Relaxed structures: Fm-3m TaN(100) on I-4 Ni3P(100)

4 cells of TaN(100) on 1 of Ni3P(100), with [001] along [001]; the film is strained by +0.8% and −1.6% in the plane and +0.5% along its normal. The learned potential PET-MAD placed the film on the substrate, for up to three pairs of terminations. DFT then relaxed up to 6 Å on each side of the interface, with the rest of the substrate held and the rest of the film rigid, and the same atoms of each slab alone.

The interface (24 N, 36 Ni, 12 P and 24 Ta atoms), relaxed in r2SCAN+rVV10:
96
Lattice="4.317 0 0 0 8.8444 0 0 0 40.32" pbc="T T F"
Ni 3.401 4.179 7.379
Ni 2.245 2.032 7.718
P 1.21 4.075 7.684
Ni 4.223 7.16 8
P 3.422 0.341 8.276
Ni 2.168 5.882 8.481
Ni 0.069 2.45 8.79
Ni 1.215 0.226 9.066
Ni 4.313 5.095 9.402
Ni 2.208 3.48 9.673
P 0.996 6.961 9.903
Ni 3.107 7.666 10.073
Ni 3.163 1.199 10.544
P 1.029 1.884 10.688
Ni 2.214 5.412 11.027
Ni 4.29 3.704 11.317
Ni 1.174 8.581 11.493
Ni 4.312 6.385 11.804
P 3.319 8.438 12.2
Ni 2.179 2.91 12.255
Ni 0.021 1.487 12.767
P 1.162 4.849 12.815
Ni 2.137 6.896 13.228
Ni 3.338 4.709 13.524
Ni 2.119 0.679 13.728
Ni 0.04 7.857 14.036
P 3.155 2.522 14.288
Ni 0.979 3.231 14.428
Ni 0.992 5.613 14.999
P 3.163 6.316 15.142
Ni 0.049 0.99 15.35
Ni 2.121 8.145 15.69
Ni 3.334 4.152 15.916
Ni 2.154 1.943 16.211
P 1.163 4.043 16.617
Ni 0.035 7.32 16.656
P 3.346 0.38 17.167
Ni 2.171 5.929 17.212
Ni 0.016 2.473 17.555
Ni 1.172 0.199 18.002
Ni 4.31 5.159 18.224
Ni 2.187 3.485 18.471
P 0.997 7.007 18.84
Ni 3.182 7.63 18.82
Ni 3.168 1.195 19.235
P 1.056 1.838 19.424
Ni 2.271 5.443 19.797
Ni 4.161 3.553 20.016
Ta 2.137 8.337 21.022
Ta 0.001 6.237 21.065
Ta 2.11 3.637 21.628
Ta 4.278 1.536 21.716
N 2.148 6.228 21.678
N 4.304 4.244 21.779
N 4.268 8.227 21.776
N 2.133 1.455 21.908
Ta 4.286 3.677 23.771
N 2.129 3.947 23.792
N 4.293 5.95 23.838
Ta 2.136 6.126 23.88
Ta 4.282 8.119 23.934
N 2.123 8.305 23.853
N 4.286 1.457 23.95
Ta 2.132 1.697 23.965
N 4.288 4.007 25.945
Ta 2.131 3.622 26.026
N 2.128 5.769 26.01
Ta 2.138 8.024 26.049
N 2.138 1.335 26.059
Ta 4.296 1.764 26.148
Ta 4.287 6.146 26.055
N 4.296 8.432 26.057
Ta 2.131 1.535 28.129
Ta 4.289 3.746 28.129
Ta 2.131 5.957 28.129
Ta 4.289 8.168 28.129
N 4.289 1.523 28.349
N 2.13 3.734 28.349
N 4.289 5.945 28.349
N 2.13 8.156 28.349
N 2.143 1.599 30.35
N 4.302 3.81 30.35
N 2.143 6.021 30.35
N 4.302 8.232 30.35
Ta 4.303 1.596 30.606
Ta 2.144 3.807 30.606
Ta 4.303 6.018 30.606
Ta 2.144 8.229 30.606
Ta 2.132 1.504 32.531
Ta 4.291 3.715 32.531
Ta 2.132 5.926 32.531
Ta 4.291 8.137 32.531
N 4.292 1.507 32.897
N 2.134 3.718 32.897
N 4.292 5.929 32.897
N 2.134 8.14 32.897

The strained slab of Fm-3m TaN(100) alone (24 N and 24 Ta atoms), relaxed in r2SCAN+rVV10:
48
Lattice="4.317 0 0 0 8.8444 0 0 0 25.6" pbc="T T F"
N 2.103 1.721 7.046
N 4.265 3.913 7.028
N 2.103 6.144 7.046
N 4.265 8.335 7.028
Ta 4.261 1.697 7.428
Ta 2.107 3.946 7.443
Ta 4.261 6.119 7.428
Ta 2.107 8.368 7.443
Ta 2.104 1.562 9.351
Ta 4.263 3.998 9.351
Ta 2.104 5.984 9.351
Ta 4.263 8.421 9.35
N 4.263 1.787 9.557
N 2.105 3.781 9.566
N 4.263 6.21 9.557
N 2.105 8.204 9.566
N 2.105 1.652 11.571
N 4.265 4.019 11.557
N 2.105 6.074 11.571
N 4.265 8.441 11.557
Ta 4.264 1.833 11.836
Ta 2.107 3.853 11.817
Ta 4.264 6.255 11.836
Ta 2.107 8.276 11.817
Ta 2.098 1.498 13.796
Ta 4.256 3.709 13.796
Ta 2.098 5.92 13.796
Ta 4.256 8.131 13.796
N 4.255 1.486 14.016
N 2.097 3.697 14.016
N 4.255 5.908 14.016
N 2.097 8.119 14.016
N 2.11 1.562 16.017
N 4.269 3.773 16.017
N 2.11 5.984 16.017
N 4.269 8.195 16.017
Ta 4.269 1.559 16.274
Ta 2.111 3.77 16.274
Ta 4.269 5.981 16.274
Ta 2.111 8.192 16.274
Ta 2.099 1.467 18.199
Ta 4.258 3.678 18.199
Ta 2.099 5.889 18.199
Ta 4.258 8.1 18.199
N 4.259 1.469 18.565
N 2.1 3.68 18.565
N 4.259 5.892 18.565
N 2.1 8.103 18.565

The interface (24 N, 36 Ni, 12 P and 24 Ta atoms), relaxed in r2SCAN+rVV10:
96
Lattice="4.317 0 0 0 8.8444 0 0 0 40.32" pbc="T T F"
Ni 1.03 5.646 7.449
P 3.195 6.288 7.402
Ni 0.146 0.736 7.867
Ni 2.172 8.129 8.05
Ni 3.322 4.198 8.129
Ni 2.152 1.914 8.477
P 1.167 3.877 8.679
Ni 0.027 7.311 8.986
P 3.283 0.425 9.535
Ni 2.232 5.891 9.542
Ni 4.286 2.471 9.829
Ni 1.149 0.275 10.237
Ni 0.031 5.042 10.369
Ni 2.172 3.462 10.644
P 0.997 6.918 10.984
Ni 3.135 7.668 11.138
Ni 3.14 1.222 11.661
P 0.995 1.925 11.787
Ni 2.211 5.383 12.079
Ni 4.277 3.747 12.362
Ni 1.18 8.558 12.575
Ni 4.296 6.371 12.871
Ni 2.18 2.935 13.332
P 3.321 8.418 13.284
Ni 0.021 1.487 13.858
P 1.162 4.849 13.906
Ni 2.137 6.896 14.319
Ni 3.341 4.711 14.629
Ni 2.119 0.683 14.811
Ni 0.044 7.871 15.112
P 3.157 2.516 15.379
Ni 0.994 3.228 15.509
Ni 1.006 5.603 16.124
P 3.167 6.327 16.221
Ni 0.015 0.996 16.502
Ni 2.142 8.206 16.783
Ni 3.412 4.088 17.004
Ni 2.11 1.956 17.321
Ni 0.028 7.463 17.642
P 1.231 3.939 17.7
Ni 2.335 5.864 18.294
P 3.358 0.602 18.43
Ni 0.05 2.48 18.982
Ni 1.21 0.283 19.087
Ni 0.101 4.995 19.28
P 0.998 6.992 19.524
Ni 2.247 3.669 19.644
Ni 3.201 7.764 19.805
Ta 2.49 1.336 21.033
Ta 2.393 5.709 21.308
Ta 0.273 3.482 21.388
N 2.447 3.45 21.748
N 2.59 8.048 21.734
N 0.357 1.345 21.782
Ta 0.44 8.035 21.814
N 0.245 5.649 21.908
N 2.462 5.772 23.718
N 0.327 3.39 23.818
Ta 0.366 1.155 23.913
N 2.524 1.364 23.861
Ta 2.505 8.032 23.895
Ta 2.482 3.578 23.962
Ta 0.302 5.559 23.967
N 0.336 7.758 23.969
N 0.327 1.502 26.05
Ta 2.491 5.542 25.993
N 2.526 7.686 26.019
Ta 2.488 1.088 26.102
N 2.481 3.253 26.063
Ta 0.322 3.658 26.139
N 0.336 5.925 26.079
Ta 0.37 8.071 26.15
Ta 0.332 1.254 28.156
Ta 2.49 3.465 28.156
Ta 0.332 5.676 28.156
Ta 2.49 7.887 28.156
N 2.49 1.241 28.376
N 0.331 3.452 28.376
N 2.49 5.663 28.376
N 0.331 7.874 28.376
N 0.344 1.317 30.377
N 2.503 3.528 30.377
N 0.344 5.739 30.377
N 2.503 7.95 30.377
Ta 2.504 1.314 30.633
Ta 0.345 3.526 30.633
Ta 2.504 5.737 30.633
Ta 0.345 7.948 30.633
Ta 0.334 1.222 32.559
Ta 2.492 3.433 32.559
Ta 0.334 5.644 32.559
Ta 2.492 7.856 32.559
N 2.493 1.225 32.925
N 0.335 3.436 32.925
N 2.493 5.647 32.925
N 0.335 7.858 32.925

The interface (24 N, 36 Ni, 12 P and 24 Ta atoms), relaxed in r2SCAN+rVV10:
96
Lattice="4.317 0 0 0 8.8444 0 0 0 40.32" pbc="T T F"
Ni 2.088 0.785 7.407
P 3.296 2.484 7.532
Ni 0.014 7.9 7.623
Ni 1.065 3.146 7.816
P 3.157 6.294 8.305
Ni 1.03 5.646 8.352
Ni 0.072 1.024 8.788
Ni 3.3 4.184 8.974
Ni 2.099 8.048 9.068
Ni 2.21 1.985 9.612
P 1.157 4.016 9.857
Ni 4.299 7.286 10.028
Ni 2.205 5.877 10.517
P 3.307 0.39 10.565
Ni 4.314 2.51 10.938
Ni 1.151 0.282 11.249
Ni 4.289 5.062 11.418
Ni 2.187 3.45 11.745
P 0.983 6.924 12.001
Ni 3.108 7.645 12.169
Ni 3.137 1.191 12.709
P 0.996 1.9 12.849
Ni 2.198 5.409 13.101
Ni 4.277 3.743 13.409
Ni 1.18 8.558 13.613
Ni 4.296 6.371 13.909
P 3.321 8.418 14.322
Ni 2.18 2.935 14.37
Ni 0.026 1.497 14.893
P 1.157 4.831 14.936
Ni 2.141 6.884 15.338
Ni 3.333 4.672 15.684
Ni 2.137 0.694 15.84
Ni 0.044 7.852 16.149
P 3.161 2.538 16.441
Ni 1 3.237 16.587
Ni 0.958 5.597 17.083
P 3.15 6.304 17.234
Ni 0.113 1.022 17.437
Ni 2.124 8.132 17.786
Ni 3.358 4.202 18.174
Ni 2.184 1.973 18.378
P 1.19 3.983 18.837
Ni 4.293 7.172 18.845
P 3.502 0.298 19.201
Ni 2.041 6.008 19.258
Ni 4.314 2.324 19.763
Ni 1.412 0.115 19.96
Ta 3.944 4.918 20.762
N 3.793 2.885 21.594
Ta 1.667 6.835 21.607
Ta 3.79 0.4 21.731
Ta 1.681 2.597 21.741
N 1.664 4.721 21.805
N 3.823 6.889 21.829
N 1.647 0.22 21.852
Ta 3.821 2.439 23.744
N 3.822 0.155 23.933
N 1.659 2.629 23.91
N 3.817 4.639 23.903
Ta 1.662 4.789 23.942
N 1.675 7.022 23.87
Ta 1.663 0.451 23.974
Ta 3.832 6.78 23.963
N 3.826 2.677 25.963
N 1.644 0.041 26.067
Ta 3.801 0.466 26.122
N 1.672 4.475 26.069
Ta 3.828 4.833 26.117
Ta 1.648 6.723 26.072
N 3.806 7.12 26.085
Ta 1.668 2.322 26.151
Ta 1.667 0.249 28.165
Ta 3.825 2.46 28.165
Ta 1.667 4.671 28.165
Ta 3.825 6.882 28.165
N 3.825 0.236 28.385
N 1.666 2.447 28.385
N 3.825 4.659 28.385
N 1.666 6.87 28.385
N 1.679 0.312 30.386
N 3.838 2.523 30.386
N 1.679 4.735 30.386
N 3.838 6.946 30.386
Ta 3.839 0.31 30.642
Ta 1.68 2.521 30.642
Ta 3.839 4.732 30.642
Ta 1.68 6.943 30.642
Ta 1.668 0.217 32.568
Ta 3.827 2.429 32.568
Ta 1.668 4.64 32.568
Ta 3.827 6.851 32.568
N 3.828 0.22 32.934
N 1.669 2.431 32.934
N 3.828 4.642 32.934
N 1.669 6.854 32.934
